Relaxed structures from a DFT study of an ordered monolayer of the thiol C6HF5S (R-SH → RS* + H*, R = pentafluorophenyl, H* on a surface anion) on bare α-Al2O3(0001)

They can include metastable forms, forms that only their symmetry keeps from distorting, and reference structures, such as a clean host or a free molecule. Many lattices were held, and may come from another functional. Learned potentials proposed many of the starting structures, and made any amorphous part.

A free molecule (6 C, 5 F, 1 H and 1 S atoms), relaxed in rev-vdW-DF2:
13
pbc="F F F"
S -1.054 0.002 -2.695
C -0.439 0 -1.052
C -1.345 0.001 0.013
F -2.674 0.003 -0.254
C -0.928 -0.001 1.341
F -1.834 -0.003 2.339
C 0.435 0 1.636
F 0.854 0 2.916
C 1.362 0 0.595
F 2.682 0 0.871
C 0.921 -0.001 -0.725
F 1.851 -0.005 -1.714
H 0.169 0.005 -3.269

A slab (24 Al, 12 C, 10 F, 2 H, 36 O and 2 S atoms), relaxed in rev-vdW-DF2 with the first 15 atoms held:
86
Lattice="2.6948 7.7793 0 -5.3896 6.2234 0 0 0 30" pbc="T T F"
Al -0.897 4.668 1
Al -5.389 6.224 1
Al -1.796 9.335 1
O -0.621 3.009 1.137
O -2.472 5.258 1.137
O 0.401 5.737 1.137
O -4.091 7.293 1.137
O -1.519 7.677 1.137
O 1.121 8.369 1.137
O -3.37 9.925 1.137
O -0.498 10.404 1.137
O -2.417 12.344 1.137
Al 0.899 2.594 2.002
Al -3.592 4.149 2.002
Al 0.001 7.261 2.002
Al -1.797 2.074 2.297
Al -2.695 6.744 2.298
Al -3.592 11.409 2.299
O -0.223 1.631 3.307
O -2.188 3.67 3.307
O 0.609 4.043 3.305
O -3.866 5.603 3.294
O -1.116 6.285 3.309
O 1.396 6.779 3.298
O -3.093 8.336 3.296
O -0.286 8.712 3.294
O -2.011 10.958 3.296
Al -0.898 4.665 4.187
Al -5.38 6.229 4.181
Al -1.798 9.332 4.186
Al -3.583 4.159 4.631
Al -0.013 7.258 4.625
Al -4.493 8.811 4.647
O 0.224 5.603 5.516
O -4.282 7.187 5.501
O -1.518 7.888 5.508
O 1.298 8.259 5.487
O -3.201 9.835 5.484
O -0.671 10.308 5.495
O -2.414 12.587 5.46
O -0.629 3.243 5.568
O -2.29 5.139 5.551
Al 0.886 9.81 6.418
Al -3.53 11.454 6.367
Al -2.713 6.751 6.537
Al -0.021 0.027 6.797
Al -0.912 4.699 6.786
Al -1.816 9.358 6.792
O -0.419 1.609 7.646
O 1.488 6.645 7.623
O -2.242 10.909 7.586
O -3.903 5.817 7.681
O -1.271 6.191 7.708
O -2.913 8.237 7.651
O -0.267 8.969 7.67
O -2.123 3.626 7.816
O 0.568 4.136 7.871
Al -0.038 7.323 8.096
Al -4.423 8.594 8.397
Al -1.122 12.002 8.352
H -1.722 3.12 8.557
H 0.875 4.771 8.556
F 2.326 7.878 9.773
F -0.26 7.461 10.16
S -1.624 11.43 10.453
F -1.467 4.769 10.592
S -4.088 8.657 10.66
C 1.725 8.668 10.684
C 0.412 8.388 10.988
C -0.247 1.912 11.297
C -3.629 4.777 11.608
C -2.283 5.156 11.617
C -0.207 8.992 12.073
C -0.849 2.459 12.439
F -1.483 8.75 12.4
C -4.408 5.226 12.684
C -1.72 5.875 12.664
F -0.401 6.167 12.664
F -3.026 12.68 12.747
C 0.556 9.884 12.834
F -0.191 3.385 13.165
C -3.877 5.989 13.72
C -2.52 6.3 13.722
F -0.008 10.467 13.911
F -4.671 6.421 14.723
F -1.985 7.019 14.727

A slab (24 Al, 12 C, 10 F, 2 H, 36 O and 2 S atoms), relaxed in rev-vdW-DF2 with the first 15 atoms held:
86
Lattice="2.6948 7.7793 0 -5.3896 6.2234 0 0 0 30" pbc="T T F"
Al -0.897 4.668 1
Al -5.389 6.224 1
Al -1.796 9.335 1
O -0.621 3.009 1.137
O -2.472 5.258 1.137
O 0.401 5.737 1.137
O -4.091 7.293 1.137
O -1.519 7.677 1.137
O 1.121 8.369 1.137
O -3.37 9.925 1.137
O -0.498 10.404 1.137
O -2.417 12.344 1.137
Al 0.899 2.594 2.002
Al -3.592 4.149 2.002
Al 0.001 7.261 2.002
Al -1.793 2.071 2.297
Al 1.794 5.189 2.298
Al -2.693 6.747 2.298
O -0.228 1.627 3.303
O -2.188 3.686 3.299
O 0.619 4.046 3.29
O -3.882 5.598 3.306
O -1.129 6.28 3.326
O 1.412 6.784 3.319
O -3.1 8.329 3.279
O -0.283 8.731 3.326
O -2.001 10.949 3.301
Al 0.005 0.026 4.223
Al -0.865 4.654 4.201
Al -1.836 9.307 4.206
Al -3.588 4.152 4.51
Al 0.887 2.592 4.659
Al -0.011 7.279 4.666
O -0.648 3.254 5.502
O 0.222 5.639 5.494
O -4.276 7.192 5.488
O -1.526 7.933 5.496
O 1.331 8.235 5.545
O -3.178 9.826 5.456
O -0.649 10.438 5.612
O -2.365 12.517 5.586
O -2.393 5.095 5.652
Al -1.746 2.046 6.515
Al -3.62 11.328 6.472
Al -2.702 6.831 6.612
Al -0.828 4.75 6.841
Al 0.011 0.135 6.875
Al -1.805 9.347 6.875
Al -3.649 4.226 7.076
O -1.247 6.278 7.632
O -0.236 8.927 7.63
O -2.212 10.941 7.632
O -0.36 1.672 7.678
O -2.065 3.628 7.739
O 0.647 4.249 7.654
O -3.884 5.833 7.672
O -2.955 8.283 7.69
O 1.524 6.765 7.849
Al -4.448 8.881 8.397
Al -0.17 7.389 8.454
H 2.005 6.32 8.588
H -2.009 3.322 8.674
F -5.174 6.555 10.123
F -0.14 10.074 10.159
S 1.026 3.276 10.545
S -0.557 7 10.609
C -4.464 6.793 11.265
C 0.283 9.587 11.368
C -4.006 8.087 11.529
C 0.174 8.221 11.648
F -2.038 12.276 11.814
F -1.796 4.03 11.924
C -4.255 5.723 12.126
C -1.881 2.726 12.264
C -3.284 8.25 12.722
C 0.614 7.822 12.922
F -2.779 9.464 13.041
C -3.562 5.926 13.317
F 0.53 6.524 13.283
C -1.43 2.293 13.509
C -3.062 7.196 13.605
C 1.153 8.722 13.839
F -3.367 4.906 14.173
F -0.874 3.163 14.373
F -2.354 7.396 14.737
F 1.595 8.288 15.037

A slab (24 Al, 12 C, 10 F, 2 H, 36 O and 2 S atoms), relaxed in rev-vdW-DF2 with the first 15 atoms held:
86
Lattice="1.7966 12.4468 0 -4.4914 1.5559 0 0 0 30" pbc="T T F"
Al -4.49 1.556 1
Al -0.897 4.668 1
Al -1.796 9.335 1
O -1.574 0.59 1.137
O -3.192 2.625 1.137
O -0.621 3.009 1.137
O -2.472 5.258 1.137
O 0.401 5.737 1.137
O -1.519 7.677 1.137
O 1.121 8.369 1.137
O -0.498 10.404 1.137
O -2.417 12.344 1.137
Al -3.592 4.149 2.002
Al 0.001 7.261 2.002
Al -0.897 11.929 2.002
Al -1.795 2.079 2.293
Al -2.694 6.739 2.303
Al 0.9 9.852 2.299
O -0.218 1.62 3.282
O -2.195 3.663 3.296
O -3.876 5.602 3.295
O -1.106 6.293 3.298
O -3.088 8.34 3.307
O -0.274 8.718 3.316
O -2.013 10.953 3.301
O 0.494 11.444 3.308
O -1.184 13.381 3.305
Al -0.01 0.016 4.172
Al -0.897 4.665 4.194
Al -1.796 9.33 4.188
Al -3.579 4.16 4.633
Al 0.007 7.239 4.641
Al -0.901 11.943 4.63
O -1.376 0.494 5.506
O -3.413 2.512 5.505
O -0.615 3.187 5.489
O -2.259 5.14 5.477
O 0.249 5.615 5.516
O -1.508 7.884 5.516
O -3.177 9.83 5.546
O -0.727 10.317 5.539
O -2.432 12.529 5.493
Al -1.837 2.092 6.419
Al 0.846 9.886 6.409
Al -2.678 6.684 6.52
Al -0.858 4.61 6.802
Al -1.77 9.279 6.796
Al -2.662 13.948 6.772
O -2.918 1.078 7.611
O -2.021 3.506 7.608
O 0.679 11.318 7.639
O -3.821 5.722 7.659
O -1.27 6.164 7.652
O -2.881 8.226 7.723
O -0.202 8.894 7.671
O -0.327 1.513 7.811
O -2.121 10.866 7.866
Al 0.013 7.213 8.039
Al -3.426 4.18 8.371
Al -0.765 11.995 8.356
H -0.913 1.401 8.604
H -2.81 10.796 8.566
F -0.858 4.8 9.895
F 0.025 7.34 10.029
S 0.017 12.207 10.444
S -3.562 3.779 10.619
C -1.597 5.671 10.608
C -1.124 6.955 10.758
C -2.821 5.275 11.149
F -2.815 11.154 11.055
C -1.755 7.881 11.569
F -1.301 9.134 11.657
C -1.088 12.656 11.74
C -3.408 6.179 12.048
C -2.31 12.017 11.981
C -2.887 7.457 12.268
F -1.261 1.73 12.603
C -2.449 1.105 12.729
F -0.061 4.3 12.681
F 0.973 6.769 13.088
C 1.457 10.673 13.151
F 0.302 10.018 13.391
C -3.18 1.366 13.885
C -2.579 13.14 14.101
F -2.725 2.254 14.791
F 1.185 11.815 15.213

A slab (16 Al, 6 C, 5 F, 1 H, 24 O and 1 S atoms), relaxed in rev-vdW-DF2 with the first 10 atoms held:
53
Lattice="2.6948 7.7793 0 -4.4914 1.5559 0 0 0 30" pbc="T T F"
Al -4.49 1.556 1
Al -0.897 4.668 1
O -1.574 0.59 1.137
O -3.192 2.625 1.137
O -0.621 3.009 1.137
O -2.472 5.258 1.137
O 0.401 5.737 1.137
O -1.519 7.677 1.137
Al -3.592 4.149 2.002
Al 0.001 7.261 2.002
Al -1.795 2.074 2.3
Al 1.797 5.188 2.3
O -0.216 1.624 3.304
O -2.194 3.673 3.298
O 0.619 4.045 3.305
O -1.118 6.288 3.303
O 1.401 6.78 3.292
O -0.282 8.713 3.298
Al -0.899 4.667 4.183
Al -1.794 9.329 4.19
Al 0.902 2.608 4.641
Al -0.004 7.255 4.624
O -3.366 2.534 5.506
O -0.641 3.235 5.503
O -2.282 5.142 5.545
O 0.241 5.634 5.498
O -1.51 7.901 5.513
O 1.311 8.255 5.486
Al -1.79 2.036 6.39
Al -2.68 6.761 6.538
Al 0.011 0.034 6.811
Al -0.852 4.72 6.761
O -0.409 1.607 7.635
O -2.944 1.188 7.677
O 0.624 4.24 7.674
O -1.263 6.239 7.656
O 1.579 6.711 7.706
O -2.056 3.595 7.761
Al 0.014 7.312 8.07
Al 0.804 2.648 8.319
H -1.675 3.084 8.513
F -1.063 4.898 9.878
F -0.063 7.374 10.15
S 0.668 2.368 10.579
C -1.782 5.769 10.61
C -1.223 7.007 10.86
C -3.021 5.386 11.127
C -1.77 7.865 11.805
C 0.93 4.698 12.087
F -1.189 9.032 12.115
C 1.544 5.901 12.439
F -0.236 4.387 12.696
F 0.979 6.71 13.361

A slab (16 Al, 6 C, 5 F, 1 H, 24 O and 1 S atoms), relaxed in rev-vdW-DF2 with the first 10 atoms held:
53
Lattice="2.6948 7.7793 0 -4.4914 1.5559 0 0 0 30" pbc="T T F"
Al -4.49 1.556 1
Al -0.897 4.668 1
O -1.574 0.59 1.137
O -3.192 2.625 1.137
O -0.621 3.009 1.137
O -2.472 5.258 1.137
O 0.401 5.737 1.137
O -1.519 7.677 1.137
Al -3.592 4.149 2.002
Al 0.001 7.261 2.002
Al -1.794 2.074 2.302
Al 1.796 5.188 2.298
O -0.212 1.621 3.313
O -2.195 3.669 3.297
O 0.615 4.043 3.304
O -1.12 6.291 3.295
O 1.403 6.783 3.292
O -0.28 8.716 3.301
Al -0.904 4.669 4.173
Al -1.791 9.326 4.2
Al 0.895 2.599 4.647
Al 0.004 7.262 4.619
O -1.374 0.478 5.496
O -3.349 2.532 5.539
O -0.653 3.23 5.513
O -2.289 5.138 5.528
O 0.232 5.64 5.478
O -1.5 7.903 5.508
Al -1.774 2.021 6.434
Al 1.804 5.211 6.504
Al -0.874 4.716 6.742
Al -4.456 1.593 6.832
O 0.618 4.269 7.618
O -1.298 6.221 7.638
O -2.931 1.148 7.715
O -0.379 1.613 7.654
O 1.593 6.708 7.679
O -2.051 3.626 7.851
Al 0.012 7.247 8.038
Al 0.794 2.712 8.325
H -1.617 3.22 8.64
F 0.001 5.957 9.847
S 0.363 2.878 10.545
C 1.074 5.621 10.659
F 1.485 7.947 10.678
C 1.297 4.296 11.045
C 1.814 6.704 11.111
C -2.174 5.696 12.005
C -1.661 8.064 12.041
F -3.634 1.315 12.509
F -1.879 4.468 12.477
C -1.428 6.766 12.498
F -0.454 6.55 13.408

A slab (16 Al, 6 C, 5 F, 1 H, 24 O and 1 S atoms), relaxed in rev-vdW-DF2 with the first 10 atoms held:
53
Lattice="2.6948 7.7793 0 -4.4914 1.5559 0 0 0 30" pbc="T T F"
Al -4.49 1.556 1
Al -0.897 4.668 1
O -1.574 0.59 1.137
O -3.192 2.625 1.137
O -0.621 3.009 1.137
O -2.472 5.258 1.137
O 0.401 5.737 1.137
O -1.519 7.677 1.137
Al -3.592 4.149 2.002
Al 0.001 7.261 2.002
Al -1.797 2.075 2.301
Al -2.694 6.741 2.299
O -0.221 1.626 3.303
O -2.195 3.668 3.302
O 0.614 4.045 3.299
O -1.113 6.287 3.301
O 1.403 6.778 3.304
O -0.283 8.71 3.292
Al -4.483 1.563 4.191
Al -0.898 4.662 4.181
Al 0.885 2.583 4.645
Al 0.011 7.263 4.621
O -3.376 2.507 5.496
O -0.62 3.24 5.534
O -2.311 5.167 5.5
O 0.207 5.617 5.52
O -1.512 7.887 5.495
O 1.296 8.261 5.511
Al -2.669 6.765 6.403
Al -1.809 2.081 6.53
Al -0.022 0.012 6.793
Al -0.969 4.655 6.776
O 1.515 6.618 7.647
O -2.998 1.135 7.691
O -0.407 1.544 7.654
O -2.062 3.566 7.673
O -1.316 6.182 7.685
O 0.613 4.181 7.77
Al -0.033 7.27 8.037
Al -3.593 3.981 8.362
H 0.818 4.771 8.528
F -0.118 0.134 9.835
F 0.03 7.067 10.144
S -3.501 4.399 10.626
C -0.92 0.85 10.655
C 0.535 8.1 10.956
C -0.465 2.051 11.206
C -0.223 8.604 12.001
C -1.244 2.56 12.257
F -1.424 8.079 12.314
C -2.421 1.94 12.68
F -0.869 3.693 12.879
F -3.151 2.48 13.678

A slab (40 Al, 12 C, 10 F, 2 H, 60 O and 2 S atoms), relaxed in rev-vdW-DF2 with the first 25 atoms held:
126
Lattice="-9.881 7.7793 0 -2.6948 -7.7793 0 0 0 30" pbc="T T F"
Al -2.694 -7.779 1
Al -3.592 -3.111 1
Al -8.084 -1.556 1
Al -4.49 1.556 1
Al -8.982 3.112 1
O -5.887 -5.154 1.137
O -3.316 -4.77 1.137
O -7.807 -3.214 1.137
O -5.167 -2.522 1.137
O -2.294 -2.043 1.137
O -9.658 -0.966 1.137
O -6.786 -0.487 1.137
O -4.214 -0.102 1.137
O -1.574 0.59 1.137
O -11.277 1.069 1.137
O -8.705 1.453 1.137
O -6.065 2.146 1.137
O -10.557 3.702 1.137
O -7.684 4.181 1.137
O -9.604 6.121 1.137
Al -1.796 -5.186 2.002
Al -6.287 -3.63 2.002
Al -2.694 -0.518 2.002
Al -7.185 1.038 2.002
Al -8.084 5.705 2.002
Al -4.483 -5.712 2.304
Al -5.384 -1.032 2.298
Al -9.888 0.524 2.303
Al -6.299 3.63 2.299
Al -10.772 5.185 2.304
O -2.912 -6.158 3.293
O -4.886 -4.092 3.308
O -2.068 -3.733 3.288
O -6.588 -2.182 3.31
O -3.831 -1.501 3.326
O -1.308 -0.991 3.294
O -11.051 -0.631 3.297
O -8.305 0.071 3.299
O -5.794 0.545 3.295
O -2.992 0.957 3.315
O -10.277 2.114 3.291
O -7.467 2.486 3.297
O -4.705 3.179 3.315
O -9.187 4.728 3.294
O -6.654 5.213 3.317
Al -3.538 -3.129 4.208
Al -8.101 -1.518 4.186
Al -12.569 0 4.201
Al -4.522 1.537 4.208
Al -8.988 3.107 4.207
Al -6.285 -3.623 4.507
Al -2.675 -0.51 4.645
Al -7.213 1.037 4.647
Al -11.664 2.582 4.651
Al -8.101 5.697 4.653
O -3.317 -4.541 5.492
O -2.516 -2.148 5.514
O -9.452 -1.122 5.523
O -6.97 -0.623 5.506
O -4.208 0.143 5.501
O -1.39 0.507 5.502
O -11.439 0.95 5.495
O -8.722 1.661 5.503
O -5.874 2.015 5.478
O -10.369 3.603 5.503
O -7.835 4.07 5.498
O -9.624 6.331 5.473
O -5.128 -2.655 5.63
O -3.381 2.639 5.611
O -7.721 -3.051 5.686
Al -5.36 -0.955 6.475
Al -6.341 3.52 6.469
Al -10.753 5.182 6.53
Al -4.432 -5.726 6.573
Al -9.887 0.537 6.565
Al -8.143 -1.481 6.799
Al -12.54 -0.009 6.793
Al -8.991 3.114 6.826
Al -3.56 -3.119 6.861
Al -4.532 1.526 6.892
Al -6.272 -3.716 7.067
O -11.02 -0.479 7.635
O -9.35 4.654 7.646
O -3.037 -6.239 7.658
O -4.725 -4.223 7.672
O -2.051 -3.527 7.712
O -6.593 -2.037 7.746
O -4.005 -1.549 7.665
O -1.109 -1.109 7.65
O -8.466 0 7.679
O -5.708 0.43 7.68
O -2.97 1.1 7.676
O -10.117 2.012 7.712
O -7.457 2.68 7.653
O -4.924 3.115 7.676
O -6.563 5.153 7.849
Al -2.661 -0.545 8.072
Al -11.665 2.614 8.147
Al -7.242 1.076 8.302
Al -8.263 5.754 8.413
H -6.307 -1.757 8.642
H -6.103 4.643 8.557
F -12.391 0.175 9.836
F -2.492 -0.429 10.076
F -11.569 2.74 10.173
F -5.101 -0.938 10.407
C -3.338 0.602 10.542
F -4.204 -5.648 10.619
C -4.693 0.34 10.591
S -7.335 1.036 10.573
C -11.379 0.401 10.692
C -5.622 1.375 10.724
C -2.825 1.885 10.685
S -8.328 5.472 10.679
C -5.093 2.665 10.848
F -5.971 -3.582 10.933
C -3.727 2.928 10.851
F -5.919 3.729 10.902
C -11.047 1.709 10.987
C -10.719 -0.686 11.267
C -10.194 2.011 12.039
C -9.852 -0.376 12.324
F -9.885 3.277 12.355
C -9.627 0.94 12.735
F -9.18 -1.357 12.958
F -8.764 1.198 13.737

A slab (40 Al, 12 C, 10 F, 2 H, 60 O and 2 S atoms), relaxed in rev-vdW-DF2 with the first 25 atoms held:
126
Lattice="-9.881 7.7793 0 -2.6948 -7.7793 0 0 0 30" pbc="T T F"
Al -2.694 -7.779 1
Al -3.592 -3.111 1
Al -8.084 -1.556 1
Al -4.49 1.556 1
Al -8.982 3.112 1
O -5.887 -5.154 1.137
O -3.316 -4.77 1.137
O -7.807 -3.214 1.137
O -5.167 -2.522 1.137
O -2.294 -2.043 1.137
O -9.658 -0.966 1.137
O -6.786 -0.487 1.137
O -4.214 -0.102 1.137
O -1.574 0.59 1.137
O -11.277 1.069 1.137
O -8.705 1.453 1.137
O -6.065 2.146 1.137
O -10.557 3.702 1.137
O -7.684 4.181 1.137
O -9.604 6.121 1.137
Al -1.796 -5.186 2.002
Al -6.287 -3.63 2.002
Al -2.694 -0.518 2.002
Al -7.185 1.038 2.002
Al -8.084 5.705 2.002
Al -4.482 -5.711 2.303
Al -5.384 -1.033 2.295
Al -9.887 0.524 2.304
Al -6.3 3.63 2.298
Al -10.773 5.186 2.306
O -2.911 -6.158 3.297
O -4.884 -4.095 3.306
O -2.069 -3.732 3.291
O -6.586 -2.182 3.301
O -3.828 -1.501 3.324
O -1.304 -0.989 3.299
O -11.054 -0.628 3.304
O -8.306 0.069 3.298
O -5.794 0.543 3.29
O -2.989 0.955 3.314
O -10.277 2.116 3.295
O -7.471 2.486 3.297
O -4.704 3.174 3.308
O -9.19 4.732 3.297
O -6.658 5.215 3.314
Al -3.542 -3.129 4.209
Al -8.098 -1.526 4.182
Al -12.568 0.004 4.211
Al -4.523 1.534 4.2
Al -8.988 3.111 4.21
Al -6.287 -3.625 4.501
Al -2.671 -0.511 4.643
Al -7.219 1.037 4.644
Al -11.661 2.583 4.656
Al -8.102 5.706 4.657
O -3.312 -4.545 5.496
O -2.51 -2.146 5.521
O -9.451 -1.111 5.526
O -6.97 -0.621 5.494
O -4.202 0.14 5.495
O -1.392 0.504 5.515
O -11.441 0.953 5.508
O -8.724 1.661 5.508
O -5.876 2.014 5.468
O -10.368 3.606 5.514
O -7.843 4.076 5.496
O -9.628 6.334 5.492
O -7.725 -3.05 5.644
O -5.116 -2.657 5.609
O -3.378 2.635 5.605
Al -5.36 -0.966 6.459
Al -6.342 3.526 6.454
Al -10.755 5.187 6.549
Al -4.428 -5.727 6.579
Al -9.877 0.544 6.581
Al -8.132 -1.468 6.785
Al -12.536 -0.012 6.812
Al -8.997 3.122 6.832
Al -3.556 -3.125 6.855
Al -4.535 1.527 6.874
Al -6.272 -3.733 7.06
O -11.006 -0.485 7.637
O -5.694 0.413 7.65
O -7.464 2.682 7.645
O -3.042 -6.247 7.679
O -4.721 -4.222 7.662
O -2.049 -3.526 7.716
O -6.595 -2.049 7.699
O -4.012 -1.56 7.66
O -1.124 -1.096 7.69
O -8.435 0.005 7.71
O -2.982 1.119 7.689
O -10.121 2.018 7.728
O -4.933 3.111 7.652
O -9.346 4.666 7.669
O -6.54 5.134 7.794
Al -2.692 -0.527 8.057
Al -1.795 -5.166 8.156
Al -7.185 1.091 8.305
Al -8.211 5.745 8.405
H -6.078 4.63 8.508
H -6.405 -1.834 8.64
F -12.268 0.068 9.867
F -1.809 -5.101 10.172
F -6.201 -1.599 10.365
S -6.808 1.358 10.547
F -3.803 -2.811 10.639
C -5.099 -0.817 10.586
C -3.878 -1.47 10.672
C -11.22 0.376 10.654
C -5.247 0.573 10.661
S -7.891 5.473 10.655
C -2.705 -0.711 10.832
C -2.815 0.689 10.948
C -4.061 1.306 10.85
C -10.982 1.71 10.92
F -4.101 2.647 10.939
F -1.55 -1.344 11.126
F -4.412 -6.355 11.2
C -10.407 -0.639 11.169
C -10.055 2.11 11.872
C -9.463 -0.228 12.122
F -9.865 3.406 12.164
C -9.316 1.107 12.505
F -8.64 -1.135 12.686
F -8.405 1.449 13.437

A slab (40 Al, 12 C, 10 F, 2 H, 60 O and 2 S atoms), relaxed in rev-vdW-DF2 with the first 25 atoms held:
126
Lattice="-9.881 7.7793 0 -2.6948 -7.7793 0 0 0 30" pbc="T T F"
Al -2.694 -7.779 1
Al -3.592 -3.111 1
Al -8.084 -1.556 1
Al -4.49 1.556 1
Al -8.982 3.112 1
O -5.887 -5.154 1.137
O -3.316 -4.77 1.137
O -7.807 -3.214 1.137
O -5.167 -2.522 1.137
O -2.294 -2.043 1.137
O -9.658 -0.966 1.137
O -6.786 -0.487 1.137
O -4.214 -0.102 1.137
O -1.574 0.59 1.137
O -11.277 1.069 1.137
O -8.705 1.453 1.137
O -6.065 2.146 1.137
O -10.557 3.702 1.137
O -7.684 4.181 1.137
O -9.604 6.121 1.137
Al -1.796 -5.186 2.002
Al -6.287 -3.63 2.002
Al -2.694 -0.518 2.002
Al -7.185 1.038 2.002
Al -8.084 5.705 2.002
Al -4.488 -5.703 2.302
Al -0.898 -2.592 2.301
Al -5.387 -1.037 2.3
Al -9.881 0.52 2.302
Al -6.289 3.63 2.3
O -2.91 -6.155 3.295
O -4.89 -4.104 3.293
O -2.069 -3.728 3.304
O -6.571 -2.176 3.299
O -3.809 -1.489 3.306
O -1.294 -0.999 3.294
O -11.063 -0.626 3.292
O -8.301 0.068 3.306
O -5.787 0.561 3.302
O -2.981 0.934 3.298
O -10.275 2.119 3.299
O -7.468 2.486 3.315
O -4.715 3.177 3.301
O -9.201 4.728 3.305
O -6.685 5.219 3.292
Al -3.583 -3.117 4.196
Al -8.087 -1.564 4.183
Al 0.001 0 4.183
Al -4.491 1.558 4.178
Al -8.988 3.112 4.199
Al -1.797 -5.173 4.646
Al -6.289 -3.629 4.618
Al -2.685 -0.515 4.629
Al -7.191 1.05 4.643
Al -8.092 5.69 4.619
O -3.316 -4.535 5.486
O -7.797 -2.999 5.513
O -4.973 -2.626 5.496
O -2.469 -2.127 5.53
O -9.467 -1.087 5.474
O -6.955 -0.578 5.508
O -4.235 0.12 5.513
O -1.391 0.491 5.492
O -11.438 0.968 5.482
O -8.734 1.675 5.524
O -3.369 2.532 5.489
O -7.857 4.071 5.514
O -9.591 6.33 5.51
O -5.887 2.027 5.557
O -10.369 3.579 5.559
Al -5.38 -1.076 6.391
Al -9.879 0.471 6.389
Al -4.467 -5.677 6.49
Al -6.293 3.642 6.542
Al -10.766 5.183 6.553
Al -3.556 -3.075 6.814
Al -8.068 -1.533 6.791
Al -12.557 0.031 6.772
Al -4.469 1.616 6.757
Al -8.97 3.141 6.803
O -3.089 -6.231 7.607
O -8.499 0.032 7.618
O -2.994 1.165 7.647
O -4.685 -4.186 7.671
O -2.062 -3.522 7.699
O -9.209 -2.629 7.676
O -6.522 -1.941 7.659
O -3.973 -1.48 7.702
O -1.066 -1.097 7.69
O -11.022 -0.359 7.651
O -7.476 2.667 7.7
O -4.868 3.117 7.692
O -9.345 4.656 7.701
O -5.647 0.495 7.81
O -10.197 2.077 7.861
Al -6.245 -3.605 8.02
Al -2.604 -0.457 8.017
Al -8.085 5.767 8.006
Al -7.306 1.062 8.327
Al -2.025 -5.116 8.377
H -5.212 -0.062 8.496
H -9.807 1.561 8.6
F -1.902 0.474 9.897
F -6.255 -3.716 10.111
F -7.869 -1.579 10.082
F -7.882 5.909 10.062
C -8.395 -2.751 10.429
C -7.58 -3.86 10.54
C -7.07 4.862 10.522
S -2.341 -5.162 10.63
S -7.512 0.897 10.603
F -4.591 1.599 10.691
C -5.422 2.659 10.73
F -8.958 3.489 10.654
C -7.624 3.614 10.711
C -0.893 0.065 10.757
C -6.807 2.48 10.793
F -2.139 -1.943 10.898
C -2.538 -6.854 11.102
C -1.08 -1.201 11.299
C -11.542 0.399 12.074
C -10.085 6.108 12.272
F -10.491 1.132 12.497
C -9.018 6.923 12.652
F -10.254 4.899 12.836
F -10.83 -1.309 13.571
